Relaxed crystal structures

KAlSiO4 (P31c), relaxed in r2SCAN:
{"group": "P31c", "cell": {"a": 5.147, "c": 8.775}, "sites": [["K", "2a", 0, 0, 0], ["Al", "2b", "1/3", "2/3", 0.1928], ["Si", "2b", "1/3", "2/3", 0.8106], ["O", "2b", "1/3", "2/3", 0.995], ["O", "6c", 0.0149, 0.624, 0.7525]]}

KNaSi2O5 (P21), relaxed in r2SCAN:
{"group": "P2_1", "cell": {"a": 9.245, "b": 4.615, "c": 7.237, "beta": 121.4}, "sites": [["K", "2a", 0.3328, 0.36, 0.5011], ["Na", "2a", 0.8492, 0.3665, -0.0239], ["Si", "2a", 0.5952, -0.0911, 0.9791], ["Si", "2a", 0.9641, -0.1004, 0.3465], ["O", "2a", 0.7749, -0.2366, 0.1737], ["O", "2a", 0.6134, 0.0551, 0.7956], ["O", "2a", 0.0523, 0.0369, 0.2304], ["O", "2a", 0.4611, 0.6373, 0.8941], ["O", "2a", 0.0703, 0.6284, 0.5059]]}

KSi2BO6 (P1), relaxed in r2SCAN:
{"group": "P1", "cell": {"a": 5.036, "b": 5.272, "c": 4.878, "alpha": 100.19, "beta": 92.81, "gamma": 103.93}, "sites": [["K", "1a", 0.59, 0.59, 0.59], ["B", "1a", 0.3811, 0.1011, 0.8232], ["Si", "1a", 0.9501, 0.2761, 0.0735], ["Si", "1a", 0.1831, 0.875, 0.2558], ["O", "1a", 0.6509, 0.2782, 0.9478], ["O", "1a", 0.4027, 1.0158, 0.5228], ["O", "1a", 1.0561, 0.5666, 0.2907], ["O", "1a", 1.1736, 0.2544, 0.8518], ["O", "1a", 0.3163, 0.8707, 0.9609], ["O", "1a", 0.9392, 1.0318, 0.2436]]}

KNaSi2O5 (P21), relaxed in r2SCAN:
{"group": "P2_1", "cell": {"a": 8.856, "b": 4.896, "c": 6.582, "beta": 109.95}, "sites": [["K", "2a", 0.3589, 0.81, 0.4567], ["Na", "2a", 0.9022, 0.8076, 0.5645], ["Si", "2a", 0.9526, -0.1338, 0.1088], ["Si", "2a", 0.6026, -0.1151, 0.1138], ["O", "2a", 0.7655, -0.0434, 0.0566], ["O", "2a", 0.0431, 0.7576, 0.3446], ["O", "2a", 0.6369, 0.7916, 0.356], ["O", "2a", 0.0464, 0.1487, 0.0805], ["O", "2a", 0.4973, 0.1683, 0.0734]]}

KLiSi2O5 (Cc), relaxed in PBEsol:
{"group": "Cc", "cell": {"a": 10.422, "b": 10.199, "c": 5.181, "beta": 118.56}, "sites": [["K", "4a", 0.745, 0.1437, 0.281], ["Li", "4a", 0.0398, 0.0678, 0.6167], ["Si", "4a", 0.04, 0.2105, 0.1086], ["Si", "4a", 0.3289, 0.088, 0.2657], ["O", "4a", -0.0298, 0.0889, -0.1116], ["O", "4a", 0.0212, 0.2155, 0.3953], ["O", "4a", -0.0045, 0.3593, 0.9398], ["O", "4a", 0.2205, 0.2119, 0.206], ["O", "4a", 0.2926, -0.0267, 0.4442]]}
